Relaxed point defects in YO4Au2Ca2Cl (P-3m1)

Each is one defect in a periodic cell, named by the atoms that it adds and removes. Nearby atoms may have rearranged, and its site needn't be the most stable one. Unless it was free, the lattice is the bulk crystal's, which may come from another functional.

Cl in place of one Y atom (Au14Ca14Cl8O28Y6, charge -3, atomic moments summing to 0.9 μB), relaxed in r2SCAN:
70
Lattice="7.3372 6.3542 0 -1.8343 9.5313 0 0 0 15.3171" pbc="T T T"
Y 1.852 3.216 0.009
Y -0.065 6.424 0.023
O 1.778 5.353 0.92
O 3.728 8.54 0.979
O 5.48 11.645 1.002
O 1.88 11.665 0.989
Cl 5.444 15.029 0.989
O 0.023 2.617 1.08
O 4.751 5.036 1.227
O 0.688 8.226 1.186
Au 1.794 5.317 2.942
Au 0.012 2.339 3.029
Au 3.7 8.504 2.98
Au 5.494 11.615 3
Au 1.868 11.652 2.99
Au 0.369 8.347 3.12
Au 5.094 5.187 3.153
O 1.834 5.283 4.988
O 3.67 8.466 5.017
O 1.832 11.648 5.023
O 5.498 11.632 5.031
O 0.006 2.1 5.05
O 5.491 5.282 5.129
O 0.009 8.451 5.107
Ca 0.006 4.227 5.572
Ca 3.636 4.218 5.646
Ca 1.86 7.384 5.617
Ca 5.504 7.415 5.58
Ca 0.004 10.579 5.581
Ca 3.661 10.579 5.576
Ca 5.502 13.747 5.594
Cl 0.002 0.004 7.635
Cl 1.826 3.168 7.65
Cl 0.016 6.324 7.625
Cl 1.853 9.535 7.649
Cl 5.498 9.517 7.635
Cl 3.653 12.676 7.64
Cl 3.658 6.35 7.654
Ca 5.501 11.62 9.639
Ca 0.006 2.11 9.727
Ca 1.829 5.289 9.705
Ca 5.496 5.287 9.693
Ca 0.004 8.469 9.674
Ca 3.669 8.476 9.706
Ca 1.845 11.64 9.719
O 5.506 13.754 10.123
O 1.835 7.409 10.24
O 5.508 7.4 10.216
O 0.003 10.573 10.235
O -0.005 4.232 10.25
O 3.66 4.23 10.254
O 3.679 10.585 10.295
Au 5.51 13.449 12.129
Au 5.326 7.517 12.237
Au 0.024 4.265 12.285
Au 3.67 4.276 12.287
Au 1.807 7.429 12.268
Au 3.685 10.621 12.333
Au 0.172 10.703 12.257
O 5.509 13.108 14.051
O 5.106 7.658 14.187
O 0.375 10.863 14.21
O 0.066 4.273 14.283
O 3.707 4.329 14.28
O 1.761 7.464 14.261
O 3.693 10.659 14.349
Y 1.871 9.626 15.233
Y 3.599 6.459 15.258
Y 5.563 9.547 15.255
Y 3.725 12.802 15.314

Cl in place of one Y atom (Au14Ca14Cl8O28Y6, charge +1, atomic moments summing to 2.7 μB), relaxed in r2SCAN:
70
Lattice="7.3372 6.3542 0 -1.8343 9.5313 0 0 0 15.3171" pbc="T T T"
Y 0.035 6.31 0.01
Y 5.523 9.511 0.038
Y 1.829 3.136 0.054
O -0.002 1.979 0.815
O 5.484 11.686 0.872
O 1.796 5.276 0.952
O 3.704 8.432 0.975
O 1.87 11.617 0.974
O 5.047 5.038 1.144
O 0.458 8.214 1.168
Au 0.006 2.007 2.823
Au 5.484 11.672 2.897
Au 1.827 5.291 2.973
Au 3.672 8.447 2.986
Au 1.859 11.64 2.988
Au 5.313 5.177 3.05
Au 0.198 8.342 3.07
O 0.001 2.079 4.841
O 5.493 11.641 4.911
O 1.848 5.288 4.987
O 5.516 5.273 5.017
O 0.001 8.443 5.032
O 3.658 8.445 5.001
O 1.832 11.652 5
Ca -0.008 4.2 5.497
Ca 5.516 7.417 5.59
Ca -0.01 10.593 5.581
Ca 3.672 10.575 5.583
Ca 3.658 4.22 5.672
Ca 1.852 7.38 5.693
Ca 5.506 13.715 5.65
Cl 1.807 3.179 7.631
Cl 1.82 9.544 7.646
Cl 5.523 9.558 7.621
Cl -0.025 6.328 7.692
Cl 3.685 6.338 7.667
Cl 3.703 12.701 7.688
Cl 5.503 15.881 7.659
Ca 3.651 8.503 9.613
Ca 1.846 11.66 9.644
Ca -0.003 2.167 9.654
Ca 1.839 5.303 9.718
Ca 5.51 5.29 9.725
Ca -0.009 8.464 9.712
Ca 5.505 11.686 9.821
O 3.678 4.227 10.315
O 1.846 7.434 10.304
O 5.503 7.44 10.279
O -0.015 10.605 10.297
O 3.656 10.592 10.332
O 0.009 4.247 10.375
O 5.503 13.811 10.506
Au 5.304 7.534 12.239
Au 3.65 4.211 12.33
Au 1.831 7.403 12.317
Au 3.676 10.571 12.349
Au 0.189 10.686 12.262
Au 0.018 4.233 12.388
Au 5.493 13.979 12.503
O 5.056 7.638 14.142
O 0.45 10.787 14.169
O 3.625 4.195 14.341
O 1.802 7.383 14.329
O 0.024 4.205 14.404
O 3.709 10.558 14.366
O 5.495 14.045 14.536
Cl 5.498 15.755 15.238
Y 3.611 6.326 15.298
Y 1.91 9.484 15.315
Y 3.597 12.658 15.299

Cl in place of one Au atom (Au13Ca14Cl8O28Y7, charge -2), relaxed in r2SCAN:
70
Lattice="7.3372 6.3542 0 -1.8343 9.5313 0 0 0 15.3171" pbc="T T T"
Y -0.063 6.32 0.001
Y 3.591 6.287 0.041
Y 1.804 9.487 0.028
Y 1.697 3.084 0.22
O -0.171 1.988 0.621
O 5.469 5.246 0.917
O -0.089 8.446 0.893
O 3.648 8.432 0.941
O 5.432 11.578 0.899
O 1.757 5.356 0.972
O 1.875 11.564 0.972
Au 5.479 5.231 2.943
Au -0.034 8.373 2.906
Au 5.406 11.655 2.917
Cl 1.102 2.815 2.961
Au 1.946 5.662 2.98
Au 3.65 8.485 2.97
Au 2.17 11.58 2.983
O -0.022 8.44 4.924
O 5.486 11.674 4.938
O 5.52 5.272 4.963
O 1.939 5.446 5.003
O 3.663 8.501 4.991
O 1.969 11.67 5.003
Ca -0.076 10.68 5.066
Ca 0.058 4.17 5.162
O -0.087 2.083 5.518
Ca 3.68 4.248 5.625
Ca 5.511 13.763 5.641
Ca 5.471 7.39 5.719
Ca 1.821 7.5 5.689
Ca 3.723 10.584 5.691
Cl 1.914 3.244 7.704
Cl -0.004 6.322 7.669
Cl 3.654 6.357 7.72
Cl 1.787 9.558 7.688
Cl 3.669 12.727 7.7
Cl 5.477 15.762 7.746
Cl 5.402 9.579 7.755
Ca 0.005 2.118 9.562
Ca 1.823 5.279 9.719
Ca -0.015 8.477 9.701
Ca 3.641 8.495 9.71
Ca 5.505 11.621 9.717
Ca 1.789 11.679 9.701
Ca 5.504 5.293 9.752
O 0 4.194 10.349
O 1.816 7.406 10.341
O 5.512 7.444 10.274
O -0.035 10.601 10.347
O 3.627 10.62 10.322
O 5.509 13.739 10.336
O 3.662 4.248 10.408
Au 5.419 7.384 12.278
Au 3.599 10.588 12.33
Au 5.48 13.705 12.341
Au 0.004 4.215 12.366
Au 3.603 4.201 12.427
Au 1.801 7.401 12.358
Au -0.001 10.594 12.365
O 5.305 7.295 14.269
O 3.587 10.541 14.333
O 5.437 13.679 14.342
O 3.546 4.155 14.443
O 0 4.253 14.378
O 1.784 7.385 14.37
O 0.045 10.562 14.377
Y 7.26 6.349 15.189
Y 5.473 9.44 15.23
Y 3.599 12.649 15.3

Cl in place of one Au atom (Au13Ca14Cl8O28Y7, charge -4), relaxed in r2SCAN:
70
Lattice="7.3372 6.3542 0 -1.8343 9.5313 0 0 0 15.3171" pbc="T T T"
Y 3.575 6.272 0.102
Y 1.739 3.147 0.285
O -0.181 2.029 0.695
O 5.545 5.287 0.931
O -0.064 8.494 0.915
O 5.401 11.631 0.856
O 3.645 8.474 0.988
O 1.945 11.505 0.986
O 1.648 5.504 1.077
Au 5.491 5.223 2.938
Au -0.038 8.433 2.926
Au 5.411 11.669 2.874
Cl 1.217 2.857 3.028
Au 3.618 8.512 3.003
Au 2.204 11.507 2.996
Au 1.849 5.736 3.071
O 5.488 11.667 4.907
O 5.471 5.222 4.964
O -0.061 8.472 4.952
O 3.613 8.504 5.025
O 1.961 11.636 5.02
O 1.887 5.444 5.083
Ca 0.024 4.14 5.225
Ca -0.099 10.691 5.209
O -0.185 2.035 5.393
Ca 3.633 4.216 5.629
Ca 5.481 13.752 5.62
Ca 5.403 7.345 5.683
Ca 1.775 7.511 5.714
Ca 3.73 10.587 5.694
Cl 1.795 3.155 7.58
Cl -0.06 6.327 7.64
Cl 3.62 6.391 7.65
Cl 1.758 9.575 7.674
Cl 5.43 9.567 7.73
Cl 3.687 12.699 7.654
Cl 5.447 15.777 7.73
Ca -0.022 2.105 9.616
Ca 1.75 5.281 9.632
Ca 3.641 8.422 9.69
Ca -0.002 8.513 9.72
Ca 5.464 5.24 9.833
Ca 5.46 11.622 9.759
Ca 1.802 11.714 9.767
O 3.555 4.3 10.012
O 3.63 10.512 10.245
O 1.797 7.394 10.318
O 5.504 7.415 10.293
O 5.573 13.748 10.281
O -0.051 4.183 10.359
O -0.048 10.627 10.365
Au 1.801 7.394 12.343
Au 5.384 7.386 12.307
Au 3.635 10.435 12.28
Au 2.718 13.184 12.303
Au 5.564 13.805 12.314
Au -0.011 4.233 12.381
Au 0.008 10.639 12.389
O 5.294 7.321 14.304
O 3.614 10.46 14.306
O 5.495 13.791 14.337
O 0.021 4.274 14.393
O 1.803 7.385 14.36
O 0.056 10.634 14.404
O 3.438 4.235 14.751
Y 3.519 12.712 15.083
Y 7.269 6.403 15.214
Y -0.09 6.369 15.278
Y 1.829 9.497 15.314
Y 5.472 9.471 15.252

Cl in place of one Au atom (Au13Ca14Cl8O28Y7, charge -1, atomic moments summing to 0.9 μB), relaxed in r2SCAN:
70
Lattice="7.3372 6.3542 0 -1.8343 9.5313 0 0 0 15.3171" pbc="T T T"
Y 5.521 9.442 0.003
Y 1.728 3.085 0.19
O -0.107 1.992 0.771
O 5.45 5.252 0.893
O -0.035 8.435 0.909
O 3.627 8.376 0.927
O 5.467 11.606 0.92
O 1.832 5.438 0.957
O 1.868 11.555 0.967
Au 5.433 5.214 2.912
Au 3.513 8.318 2.946
Au 0.008 8.383 2.921
Au 5.426 11.66 2.936
Cl 1.105 3.325 2.994
Au 2.011 5.67 2.976
Au 2.085 11.524 2.976
O 5.485 5.245 4.93
O -0.025 8.437 4.935
O 1.935 5.468 5.004
O 3.59 8.451 4.958
O 1.931 11.645 4.988
O 5.498 11.649 4.952
O -0.124 2.076 5.274
Ca -0.073 10.65 5.27
Ca 0.038 4.194 5.464
Ca 3.667 4.227 5.632
Ca 5.448 7.375 5.629
Ca 3.707 10.558 5.643
Ca 5.485 13.755 5.608
Ca 1.786 7.494 5.775
Cl 1.855 3.204 7.659
Cl -0.035 6.306 7.671
Cl 3.657 6.342 7.704
Cl 1.783 9.579 7.68
Cl 5.437 9.558 7.706
Cl 3.658 12.705 7.68
Cl 5.482 15.805 7.69
Ca -0.014 2.107 9.623
Ca 1.81 5.269 9.723
Ca 5.491 5.28 9.73
Ca -0.039 8.479 9.7
Ca 3.64 8.48 9.7
Ca 5.489 11.615 9.741
Ca 1.795 11.658 9.714
O 1.8 7.405 10.291
O 5.492 7.419 10.281
O 3.625 10.594 10.343
O 5.491 13.738 10.339
O -0.012 4.193 10.371
O 3.65 4.233 10.379
O -0.038 10.596 10.35
Au 1.791 7.407 12.304
Au 5.461 7.397 12.288
Au 5.478 13.717 12.348
Au 0.01 4.204 12.39
Au 3.608 4.184 12.397
Au -0.009 10.597 12.368
Au 3.63 10.56 12.355
O 1.783 7.396 14.311
O 5.413 7.357 14.289
O 3.566 4.132 14.412
O 0.025 4.225 14.41
O 3.648 10.526 14.364
O 0.031 10.574 14.383
O 5.455 13.705 14.354
Y 3.627 6.294 15.208
Y -0.044 6.338 15.277
Y 7.29 6.361 15.255
Y 1.824 9.485 15.298
Y 3.626 12.648 15.301

Ca in place of one O atom (Au14Ca15Cl7O27Y7, charge +2), relaxed in r2SCAN:
70
Lattice="7.3372 6.3542 0 -1.8343 9.5313 0 0 0 15.3171" pbc="T T T"
Y 3.582 6.341 0
Y 1.62 9.456 0.008
Y 3.558 12.62 0.036
Y -0.099 6.226 0.06
O 1.796 5.131 0.9
O 5.382 5.163 0.889
O -0.178 8.367 0.922
O 3.463 8.474 0.878
O 5.355 11.514 0.92
O 1.621 11.66 0.909
Au 6.215 7.847 1.988
Au 5.505 5.218 2.908
Au 1.9 5.454 2.908
Au -0.014 8.493 2.938
Au 3.582 8.52 2.908
Au 5.506 11.547 2.936
Au 1.952 11.619 2.917
Ca 1.016 2.762 3.03
O 1.886 5.355 4.916
O 5.603 5.352 4.911
O 3.772 8.521 4.909
O 0.097 8.569 4.944
O 5.63 11.636 4.939
O 1.92 11.687 4.925
O 0.283 2.284 4.962
Ca 5.708 7.526 5.449
Ca 5.601 13.795 5.545
Ca 3.764 4.31 5.606
Ca 1.934 7.482 5.609
Ca 3.767 10.626 5.624
Ca 0.089 4.32 5.846
Ca 0.125 10.621 5.817
Cl 3.74 6.414 7.61
Cl -1.776 9.565 7.639
Cl 3.75 12.735 7.601
Cl 1.945 3.241 7.719
Cl 0.071 6.449 7.681
Cl 1.934 9.55 7.69
Cl 5.557 9.535 7.661
Ca 5.565 5.328 9.614
Ca 0.038 2.146 9.721
Ca 1.876 5.336 9.741
Ca 3.717 8.472 9.737
Ca 1.885 11.669 9.717
Ca 5.544 11.672 9.685
Ca 0.04 8.503 9.756
O 3.742 4.274 10.27
O 3.726 10.605 10.335
O 5.532 13.786 10.336
O 0.034 4.265 10.391
O 1.873 7.445 10.397
O 5.561 7.413 10.361
O 0.04 10.628 10.394
Au 3.729 4.271 12.261
Au 3.593 10.592 12.329
Au 5.466 13.691 12.334
Au -0.044 4.176 12.391
Au 1.783 7.389 12.403
Au 5.499 7.383 12.362
Au -0.104 10.594 12.39
O 3.704 4.27 14.273
O 3.411 10.566 14.34
O -0.113 4.087 14.428
O 1.683 7.319 14.42
O 5.425 7.368 14.39
O -0.228 10.568 14.423
O 5.413 13.56 14.353
Y 1.906 3.219 14.862
Y 5.231 9.538 15.079
Y 5.364 15.642 15.11

Ca in place of one O atom (Au14Ca15Cl7O27Y7, charge +4), loosely relaxed in r2SCAN:
70
Lattice="7.3372 6.3542 0 -1.8343 9.5313 0 0 0 15.3171" pbc="T T T"
Y -0.095 6.31 0.126
Y 3.609 6.498 0.093
Y 3.524 12.764 0.234
O 1.824 5.203 0.831
O 3.454 8.7 0.848
O 5.535 5.423 0.912
O -0.262 8.623 0.91
O 5.339 11.57 0.954
O 1.466 11.736 0.986
Ca 1.238 1.559 2.316
Au 1.894 5.236 2.851
Au 5.622 5.365 2.928
Au 0.031 8.344 2.914
Au 3.452 8.595 2.859
Au 5.46 11.599 2.96
Au 2.023 11.686 2.974
Au 5.995 8.818 3.228
O 0.346 2.035 4.377
O 1.962 5.243 4.851
O 5.64 5.277 4.93
O 0.131 8.401 4.903
O 3.719 8.423 4.857
O 2.013 11.578 4.962
O 5.624 11.578 4.953
Ca 0.159 4.14 5.509
Ca 3.796 4.198 5.601
Ca 5.612 13.702 5.64
Ca 1.929 7.324 5.656
Ca 5.577 7.323 5.688
Ca 0.152 10.515 5.68
Ca 3.803 10.519 5.72
Cl 1.893 3.133 7.59
Cl 0.095 6.291 7.632
Cl 3.754 6.327 7.638
Cl 5.644 9.449 7.596
Cl -1.727 9.519 7.624
Cl 3.743 12.689 7.632
Cl 1.913 9.469 7.678
Ca 5.55 11.63 9.629
Ca 0.047 2.104 9.726
Ca 1.86 5.287 9.746
Ca 5.566 5.282 9.684
Ca 1.863 11.634 9.681
Ca 3.707 8.446 9.775
Ca 0.058 8.458 9.791
O 3.722 4.222 10.319
O 3.72 10.592 10.333
O 0.017 4.217 10.403
O 1.883 7.389 10.448
O 5.563 7.39 10.419
O 5.549 13.728 10.353
O 0.041 10.592 10.472
Au 3.789 4.321 12.308
Au 3.557 10.712 12.316
Au 5.46 13.609 12.342
Au -0.085 4.213 12.395
Au 5.505 7.488 12.413
Au 1.785 7.412 12.451
Au -0.162 10.679 12.455
O 3.851 4.46 14.328
O 3.327 10.83 14.329
O -0.136 4.22 14.444
O 5.377 13.494 14.368
O 1.669 7.422 14.477
O 5.444 7.563 14.462
O -0.344 10.772 14.509
Y 1.958 3.452 14.704
Y 5.302 15.631 14.787
Y 5.142 9.753 14.927
Y 1.589 9.588 15.145

Ca in place of one O atom (Au14Ca15Cl7O27Y7, charge -2), relaxed in r2SCAN:
70
Lattice="7.3372 6.3542 0 -1.8343 9.5313 0 0 0 15.3171" pbc="T T T"
Y 2.132 3.027 0.084
Y 3.871 12.502 0.245
O 0.136 8.191 0.831
O 5.644 5.291 0.947
O 3.853 8.387 0.855
O 5.741 11.303 0.881
O 2.065 5.213 0.983
O 1.984 11.324 0.99
Au 0.408 1.581 2.189
Au 0 8.418 2.838
Au 3.749 8.482 2.868
Au 1.89 5.287 2.981
Au 5.53 5.614 2.959
Au 1.676 11.429 2.996
Ca 6.299 10.441 3.122
Au 4.26 12.442 3.096
O -0.2 2.515 4.817
O -0.087 8.55 4.863
O 3.594 8.579 4.879
O 1.755 5.351 4.996
O 5.494 5.519 5
O 1.668 11.662 5.017
O 5.674 11.515 5.109
Ca -0.282 10.736 5.314
Ca 3.671 4.307 5.492
Ca 5.471 13.732 5.47
Ca 1.756 7.521 5.552
Ca 5.477 7.625 5.584
Ca 3.635 10.694 5.587
Ca 0.047 4.3 6.105
Cl 1.979 3.124 7.649
Cl 3.581 6.371 7.64
Cl 7.316 6.458 7.581
Cl 1.811 9.565 7.643
Cl 3.663 12.785 7.595
Cl -0.032 6.596 7.657
Cl 5.334 9.508 7.685
Ca 5.446 5.329 9.634
Ca -0.03 2.125 9.688
Ca -0.038 8.543 9.721
Ca 3.626 8.495 9.722
Ca 1.832 11.666 9.699
Ca 5.525 11.725 9.764
O -0.019 4.215 9.91
Ca 1.808 5.282 9.873
O 5.451 7.412 10.332
O 1.779 7.464 10.325
O 3.666 10.619 10.294
O 5.435 13.91 10.331
O 3.704 4.219 10.419
O 0.001 10.648 10.384
Au 1.859 7.338 12.337
Au 5.601 7.32 12.335
Au 3.72 10.566 12.31
Au 3.833 4.12 12.439
Au -0.389 5.001 12.38
Au 0.047 10.563 12.396
Au 5.441 13.803 12.375
O 2.018 7.215 14.339
O 3.683 10.531 14.327
O 5.721 7.277 14.351
O 0.102 10.471 14.416
O 5.523 13.572 14.416
O 3.903 4.062 14.467
O 0.299 3.751 14.686
Y 5.589 9.486 14.903
Y 0.132 5.993 15.116
Y -1.688 9.254 15.175
Y 3.859 6.243 15.307
Y 1.93 9.325 15.264

Ca in place of one O atom (Au14Ca15Cl7O27Y7, charge -4), loosely relaxed in r2SCAN:
70
Lattice="7.3372 6.3542 0 -1.8343 9.5313 0 0 0 15.3171" pbc="T T T"
Y 1.843 3.359 0.119
Y 5.574 9.648 0.063
Y 3.808 6.541 0.197
Y 0.063 6.6 0.231
O 0.086 8.774 0.617
O 3.727 8.697 0.689
O 5.724 5.334 0.817
O 0.064 2.23 0.873
O 1.995 11.874 0.853
O 5.441 11.753 0.979
O 1.938 5.436 1.069
Au 2.147 9.049 2.917
Au 2.073 11.904 2.866
Au 5.495 11.607 3.02
Ca 4.019 14.496 2.992
Au 2.017 5.359 3.108
Au 4.297 7.339 3.11
Au -0.223 7.543 3.116
Au 6.803 8.58 3.497
Ca 0.045 10.384 4.438
O 1.843 11.727 4.894
O 1.916 5.266 5.149
O 5.561 11.556 5.074
O 5.622 5.078 5.185
Ca 3.66 10.405 5.225
Ca 0.078 4.17 5.569
Ca 1.815 7.483 5.639
O 3.778 8.331 5.639
O -0.052 8.648 5.601
Ca 3.729 4.173 5.804
Ca 5.54 7.213 5.828
Ca 5.631 13.681 5.901
Cl 1.859 3.096 7.711
Cl 5.734 9.494 7.737
Cl 0.13 6.201 7.775
Cl 1.916 9.529 7.813
Cl 3.741 12.595 7.775
Cl 3.722 6.163 7.862
Cl 7.289 6.317 7.882
Ca 0.109 8.441 9.645
Ca 3.71 8.412 9.608
Ca 1.908 11.566 9.666
Ca 5.606 11.567 9.703
Ca 0.052 2.068 9.766
Ca 1.908 5.219 9.804
Ca 5.58 5.225 9.826
O 5.525 7.378 10.336
O 0.067 10.538 10.314
O 3.763 10.513 10.261
O 5.634 13.689 10.284
O 3.736 4.126 10.379
O 0.073 4.175 10.441
O 1.908 7.358 10.366
Au 5.525 7.463 12.344
Au 3.784 10.642 12.26
Au 0.101 10.733 12.309
Au 5.662 13.728 12.295
Au 3.702 4.285 12.387
Au 1.909 7.385 12.391
Au 0.08 4.343 12.458
O 3.802 10.784 14.236
O 5.561 7.539 14.328
O 0.13 10.938 14.279
O 5.653 13.814 14.282
O 3.676 4.447 14.376
O 1.917 7.414 14.39
O 0.087 4.493 14.458
Y 3.747 12.884 15.087
Y 0.129 0.2 15.207
Y 1.937 9.659 15.203

Ca in place of one O atom (Au14Ca15Cl7O27Y7, charge +3, atomic moments summing to 0.7 μB), relaxed in r2SCAN:
70
Lattice="7.3372 6.3542 0 -1.8343 9.5313 0 0 0 15.3171" pbc="T T T"
Y 3.569 12.62 0.049
Y -0.076 6.216 0.074
O 1.824 5.118 0.884
O 5.435 5.169 0.898
O -0.192 8.388 0.906
O 3.465 8.535 0.872
O 5.366 11.494 0.921
O 1.611 11.683 0.892
Au 5.967 7.718 2.144
Au 5.561 5.151 2.915
Au 1.901 5.387 2.898
Au -0.003 8.524 2.919
Au 3.552 8.626 2.895
Au 5.511 11.547 2.936
Au 1.933 11.646 2.904
Ca 0.938 2.685 2.97
O 0.253 2.255 4.914
O 1.893 5.348 4.899
O 5.612 5.329 4.907
O 3.76 8.546 4.884
O 0.109 8.568 4.919
O 5.63 11.644 4.933
O 1.922 11.689 4.907
Ca 5.685 7.511 5.509
Ca 3.759 4.299 5.628
Ca 1.933 7.474 5.622
Ca 5.62 13.795 5.584
Ca 3.766 10.643 5.653
Ca 0.092 4.305 5.821
Ca 0.122 10.623 5.803
Cl 3.754 6.421 7.604
Cl -1.769 9.568 7.643
Cl 3.751 12.742 7.606
Cl 1.935 3.237 7.709
Cl 0.084 6.436 7.675
Cl 1.931 9.546 7.686
Cl 5.565 9.531 7.661
Ca 5.568 5.332 9.626
Ca 0.036 2.143 9.733
Ca 3.72 8.466 9.748
Ca 1.88 11.667 9.707
Ca 5.547 11.671 9.675
Ca 1.868 5.329 9.752
Ca 0.05 8.502 9.759
O 3.74 4.272 10.27
O 3.726 10.606 10.322
O 5.538 13.786 10.332
O 0.025 4.259 10.416
O 1.878 7.438 10.416
O 5.562 7.412 10.41
O 0.039 10.626 10.415
Au 3.759 4.29 12.257
Au 3.591 10.608 12.308
Au 5.481 13.673 12.323
Au -0.054 4.164 12.411
Au 1.798 7.389 12.418
Au 5.522 7.401 12.409
Au -0.121 10.604 12.404
O 3.777 4.32 14.269
O 3.392 10.598 14.318
O 5.432 13.519 14.341
O 1.699 7.328 14.439
O -0.253 10.601 14.444
O -0.1 4.072 14.456
O 5.458 7.397 14.452
Y 1.961 3.259 14.785
Y 5.204 9.578 15.011
Y 5.376 15.592 15.031
Y 3.588 6.359 15.311
Y 1.601 9.48 15.287

Ca in place of one O atom (Au14Ca15Cl7O27Y7, charge +1, atomic moments summing to 0.5 μB), loosely relaxed in r2SCAN:
70
Lattice="7.3372 6.3542 0 -1.8343 9.5313 0 0 0 15.3171" pbc="T T T"
Y -0.083 6.252 0.043
Y 3.595 6.342 0.026
Y 1.651 9.471 0.02
Y 3.571 12.63 0.014
O 5.406 5.147 0.884
O 1.8 5.194 0.906
O -0.151 8.377 0.929
O 3.452 8.48 0.884
O 1.681 11.646 0.898
O 5.382 11.551 0.928
Au 6.133 7.799 2.102
Au 5.518 5.138 2.911
Au 1.885 5.454 2.918
Au -0.011 8.494 2.949
Au 3.513 8.542 2.927
Au 1.959 11.616 2.919
Au 5.507 11.564 2.948
Ca 0.989 2.727 2.956
O 0.304 2.291 4.948
O 5.594 5.307 4.924
O 1.879 5.36 4.928
O 3.717 8.538 4.943
O 1.907 11.687 4.937
O 0.077 8.564 4.959
O 5.623 11.626 4.957
Ca 5.698 7.528 5.259
Ca 5.591 13.783 5.55
Ca 3.748 4.302 5.6
Ca 1.911 7.48 5.621
Ca 3.751 10.631 5.627
Ca 0.089 4.305 5.828
Ca 0.112 10.623 5.807
Cl 0.038 0.034 7.63
Cl 3.727 6.402 7.624
Cl 3.738 12.73 7.619
Cl 1.943 3.237 7.72
Cl 0.062 6.436 7.681
Cl 5.554 9.521 7.651
Cl 1.923 9.554 7.698
Ca 5.56 5.328 9.626
Ca 0.031 2.141 9.703
Ca 1.883 5.333 9.741
Ca 0.033 8.499 9.737
Ca 3.719 8.468 9.726
Ca 1.888 11.67 9.731
Ca 5.541 11.666 9.68
O 3.742 4.272 10.29
O 3.728 10.596 10.333
O 5.53 13.782 10.326
O 0.035 4.261 10.357
O 1.87 7.448 10.377
O 5.558 7.413 10.368
O 0.036 10.623 10.353
Au 3.722 4.273 12.288
Au 3.624 10.576 12.333
Au 5.48 13.71 12.33
Au -0.035 4.188 12.364
Au 1.788 7.397 12.386
Au 5.507 7.393 12.375
Au -0.084 10.596 12.358
O 3.685 4.273 14.3
O 3.476 10.549 14.344
O 5.434 13.607 14.347
O -0.12 4.125 14.399
O 1.705 7.332 14.399
O 5.438 7.38 14.402
O -0.194 10.552 14.387
Y 1.853 3.19 14.906
Y 5.284 9.532 15.169
Y 5.387 15.69 15.163

Ca in place of one O atom (Au14Ca15Cl7O27Y7, charge -3, atomic moments summing to 0.6 μB), loosely relaxed in r2SCAN:
70
Lattice="7.3372 6.3542 0 -1.8343 9.5313 0 0 0 15.3171" pbc="T T T"
Y 5.568 9.651 0.048
Y 1.847 3.349 0.113
Y 3.814 6.542 0.199
Y 0.081 6.591 0.195
O 3.718 8.716 0.741
O 0.057 8.758 0.678
O 5.734 5.333 0.821
O 0.052 2.229 0.898
O 2 11.866 0.867
O 5.455 11.786 0.991
O 1.957 5.422 1.059
Au 2.176 9.045 2.899
Au 2.085 11.882 2.873
Au 5.497 11.668 3.018
Ca 4.057 14.513 2.987
Au 2.045 5.342 3.091
Au 4.308 7.332 3.108
Au -0.039 7.442 3.127
Au 6.869 8.551 3.449
Ca 0.066 10.397 4.457
O 1.863 11.714 4.899
O 1.929 5.259 5.129
O 5.555 11.601 5.058
O 5.632 5.091 5.169
O -0.089 8.542 5.433
Ca 3.666 10.456 5.421
Ca 0.077 4.183 5.54
O 3.771 8.345 5.543
Ca 1.832 7.455 5.685
Ca 3.734 4.179 5.798
Ca 5.539 7.234 5.81
Ca 5.588 13.679 5.982
Cl 1.843 3.102 7.689
Cl 5.7 9.509 7.704
Cl 0.121 6.208 7.775
Cl 3.718 6.188 7.841
Cl 1.878 9.516 7.777
Cl 3.709 12.573 7.766
Cl 5.473 15.855 7.854
Ca 3.695 8.414 9.627
Ca 0.094 8.439 9.683
Ca 1.885 11.574 9.678
Ca 5.589 11.565 9.726
Ca 0.043 2.078 9.755
Ca 1.898 5.219 9.802
Ca 5.566 5.242 9.831
O 5.52 7.392 10.341
O 0.049 10.543 10.322
O 3.735 10.515 10.265
O 5.609 13.691 10.279
O 3.729 4.136 10.378
O 0.064 4.177 10.44
O 1.9 7.356 10.375
Au 5.518 7.479 12.349
Au 3.766 10.635 12.267
Au 0.088 10.724 12.318
Au 5.65 13.733 12.29
Au 3.701 4.287 12.388
Au 1.91 7.397 12.397
Au 0.077 4.335 12.457
O 3.796 10.773 14.247
O 5.55 7.556 14.34
O 0.125 10.913 14.294
O 5.66 13.819 14.277
O 3.679 4.443 14.38
O 1.925 7.436 14.4
O 0.086 4.476 14.46
Y 3.748 12.886 15.068
Y 0.126 0.197 15.19
Y 1.924 9.651 15.201
